Relaxed point defects in CsNaS2 (P63/mmc)

Each is one defect in a periodic cell, named by the atoms that it adds and removes. Nearby atoms may have rearranged, and its site needn't be the most stable one. Unless it was free, the lattice is the bulk crystal's, which may come from another functional.

One interstitial H atom (Cs14HNa14S28, charge +1), loosely relaxed in r2SCAN+rVV10:
57
Lattice="2.3226 12.0686 0 -9.2904 8.0457 0 -2.3226 4.0229 13.2186" pbc="T T T"
Cs -2.364 4.007 0.047
Cs -4.685 8.007 0.028
Cs -0.051 8.012 0.026
Cs -2.34 12.016 0.014
Cs -7.006 12.059 0.011
Cs 2.257 12.091 0.033
Cs -4.657 16.079 0.016
S -0.015 5.336 2.24
S -2.346 9.344 2.24
S -6.995 9.371 2.213
S -4.674 13.389 2.177
S -6.992 17.435 2.227
S -4.667 5.338 2.264
S -0.025 13.383 2.274
Na -4.628 10.715 3.247
Na -6.965 6.688 3.294
Na -2.335 6.696 3.308
Na -9.298 10.725 3.29
Na -0.017 10.712 3.306
Na -2.297 14.747 3.302
Na -6.961 14.764 3.251
S -6.956 9.375 4.332
S -4.572 13.435 4.289
S -4.631 5.355 4.386
S 0.009 5.389 4.359
S -2.332 9.387 4.362
S 0.033 13.412 4.396
S -6.954 17.43 4.351
Cs -6.832 12.129 6.344
Cs -2.301 4.052 6.582
Cs -4.679 8.043 6.576
Cs -0.015 8.058 6.588
Cs -2.33 12.057 6.583
Cs -4.648 16.052 6.594
Cs -6.939 20.093 6.559
S -4.687 10.757 8.826
S -6.996 14.612 8.827
S -2.405 6.736 8.852
S -8.668 11.031 8.946
S -2.263 14.751 8.85
S -4.708 18.694 8.858
S -9.265 18.793 8.854
H -7.583 11.835 9.241
Na -6.738 9.147 9.947
Na -2.38 9.422 9.905
Na -4.646 13.41 9.912
Na -7.015 17.36 9.913
Na -2.371 17.411 9.914
Na -0.217 13.271 10.018
Na -9.424 13.695 9.977
S -9.464 10.727 10.832
S -2.451 6.759 10.98
S -4.732 10.746 10.953
S -7.023 14.694 10.954
S -2.38 14.738 10.973
S -9.334 18.714 10.978
S -4.7 18.685 10.986

One interstitial H atom (Cs14HNa14S28, charge -1), loosely relaxed in r2SCAN+rVV10:
57
Lattice="2.3226 12.0686 0 -9.2904 8.0457 0 -2.3226 4.0229 13.2186" pbc="T T T"
Cs -2.297 12.065 0.013
Cs -0.089 0.087 0.069
Cs -4.496 8.123 0.083
Cs -4.631 15.981 0.068
S -4.614 5.359 2.247
S 0.007 5.377 2.186
S -6.945 9.406 2.243
S -6.961 17.424 2.249
S -4.63 13.354 2.27
S -0.032 13.441 2.274
S -2.262 9.414 2.357
Na -7.001 6.722 3.245
Na -2.339 6.728 3.334
Na -6.98 14.723 3.296
Na -2.348 14.773 3.331
Na -9.322 10.743 3.356
Na -4.646 10.714 3.366
Na -0.002 10.749 3.352
S -0.046 5.381 4.313
S -4.746 5.425 4.367
S -7.022 9.41 4.368
S -4.643 13.416 4.389
S -0.083 13.423 4.395
S -7.031 17.372 4.368
S -2.348 9.404 4.477
Cs -2.466 4.105 6.579
Cs -6.955 12.128 6.587
Cs -4.709 16.097 6.635
Cs -7.025 20.024 6.571
Cs -0.03 7.981 6.662
Cs -4.766 8.091 6.653
Cs -2.343 12.101 6.693
S -9.371 10.733 8.3
S -2.458 6.757 8.843
S -4.769 10.73 8.895
S -0.069 10.718 8.875
S -7.072 14.733 8.898
S -2.432 14.784 8.866
S -4.744 18.766 8.865
Na -2.345 9.397 9.924
Na -7.235 9.526 9.909
Na -9.323 13.14 9.92
Na -4.66 13.413 9.93
Na 0.222 13.536 9.947
Na -7.001 17.445 9.927
Na -2.356 17.457 9.916
H -9.308 10.738 10.028
S -2.259 6.7 10.954
S -4.563 10.773 11.007
S -6.887 14.788 11.009
S -2.247 14.784 10.977
S -9.257 18.805 10.994
S -4.621 18.805 10.981
S -9.253 10.749 11.601
Cs -4.664 8.064 13.189
Cs -2.285 12.133 13.215
Cs -9.284 16.056 13.194

One interstitial H atom (Cs14HNa14S28, atomic moments summing to 0.6 μB), loosely relaxed in r2SCAN+rVV10:
57
Lattice="2.3226 12.0686 0 -9.2904 8.0457 0 -2.3226 4.0229 13.2186" pbc="T T T"
Cs -2.375 4.021 0.014
Cs -4.649 8.043 0.014
Cs -0.029 8.051 0.003
Cs 2.238 12.085 0.044
Cs -4.66 16.076 0.025
S -0.016 5.356 2.204
S -6.989 9.389 2.214
S -4.67 13.381 2.156
S -4.658 5.366 2.276
S -2.319 9.371 2.274
S -0.033 13.405 2.275
S -6.991 17.434 2.267
Na -4.616 10.715 3.248
Na -6.945 14.757 3.244
Na -6.964 6.695 3.289
Na -2.324 6.708 3.312
Na -9.291 10.731 3.301
Na -0.006 10.72 3.337
Na -2.279 14.781 3.291
S -6.924 9.376 4.333
S -9.252 13.435 4.326
S -4.499 13.447 4.263
S -4.629 5.379 4.398
S -2.305 9.383 4.399
S 0.04 13.411 4.396
S -6.942 17.399 4.389
Cs -6.737 12.155 6.331
Cs -2.302 4.075 6.577
Cs -4.683 8.053 6.636
Cs -2.304 12.064 6.625
Cs -4.641 16.035 6.631
Cs -9.282 16.061 6.648
Cs -6.918 20.081 6.558
S -8.954 10.848 8.466
S -4.67 10.721 8.85
H -8.006 11.746 8.845
S -7.025 14.49 8.847
S -2.227 14.741 8.847
S -2.343 6.715 8.879
S -4.688 18.705 8.867
S -9.228 18.833 8.858
Na -2.363 9.403 9.92
Na -4.663 13.374 9.914
Na -7.003 17.4 9.929
Na -2.349 17.421 9.914
Na -7.043 9.355 10.002
Na -9.424 13.369 10.062
Na 0.004 13.422 10.078
S -2.416 6.731 11
S -4.705 10.722 10.973
S -2.403 14.743 10.961
S -7.024 14.779 10.951
S -4.683 18.748 10.989
S -9.354 18.751 10.976
S -9.393 10.722 11.203
Cs -9.319 16.077 13.196
Cs -4.648 16.052 13.213
